Relaxed point defects in Cu2ZnSiTe4 (I-4)

Each is one defect in a periodic cell, named by the atoms that it adds and removes. Nearby atoms may have rearranged, and its site needn't be the most stable one. Unless it was free, the lattice is the bulk crystal's, which may come from another functional.

One Si vacancy (Cu16Si7Te32Zn8), relaxed in r2SCAN+rVV10:
63
Lattice="-11.9084 0 0 0 -11.9084 0 17.8626 17.8626 11.8087" pbc="T T T"
Cu -0.004 -5.946 0.01
Cu 0.004 -0.008 0.01
Te -4.496 -4.503 1.445
Te -7.412 -1.451 1.445
Te -7.417 -7.397 1.494
Te -1.455 -7.411 1.495
Te 1.468 -4.493 1.491
Te -1.468 -1.461 1.491
Te -4.492 1.443 1.494
Te 1.455 1.457 1.495
Si -2.982 -5.931 2.939
Cu -5.954 -2.977 2.918
Si 2.982 -0.023 2.939
Si 2.954 -5.96 2.97
Cu 0 -2.977 2.954
Si -2.954 0.006 2.97
Cu -5.954 2.977 2.954
Cu 0 2.977 2.992
Te -1.516 -4.446 4.418
Te 4.434 -4.433 4.414
Te -4.434 -1.522 4.414
Te 1.516 -1.508 4.418
Te 4.42 1.515 4.414
Te -4.42 4.439 4.414
Te -1.527 1.519 4.464
Te 1.527 4.435 4.464
Cu -2.969 -2.973 5.899
Cu 2.969 -2.981 5.899
Zn 5.955 0.003 5.927
Zn 5.954 5.951 5.927
Zn 0.121 0.083 6.006
Cu 2.953 2.907 5.951
Cu 8.955 3.048 5.951
Zn -0.121 5.871 6.006
Te 7.486 1.538 7.408
Te 4.422 4.417 7.408
Te 1.502 7.463 7.384
Te 7.498 7.476 7.408
Te 4.41 10.387 7.408
Te 10.406 10.399 7.384
Te 1.451 1.645 7.522
Te 10.457 4.309 7.522
Cu 8.971 5.898 8.805
Si 11.908 8.931 8.843
Cu 2.938 11.965 8.805
Si 5.954 2.977 8.875
Cu 2.921 5.915 8.912
Si 5.954 8.931 8.858
Cu 8.987 11.948 8.912
Te 13.242 4.43 10.197
Te 10.575 13.433 10.197
Te 7.423 4.479 10.334
Te 4.5 7.388 10.309
Te 10.469 7.399 10.309
Te 7.409 10.475 10.309
Te 13.348 10.464 10.309
Te 4.485 13.384 10.334
Zn 9.014 14.764 11.712
Zn 14.803 15.007 11.712
Cu 11.978 5.93 11.767
Zn 8.934 8.931 11.79
Zn 14.883 8.932 11.79
Cu 11.839 11.932 11.767
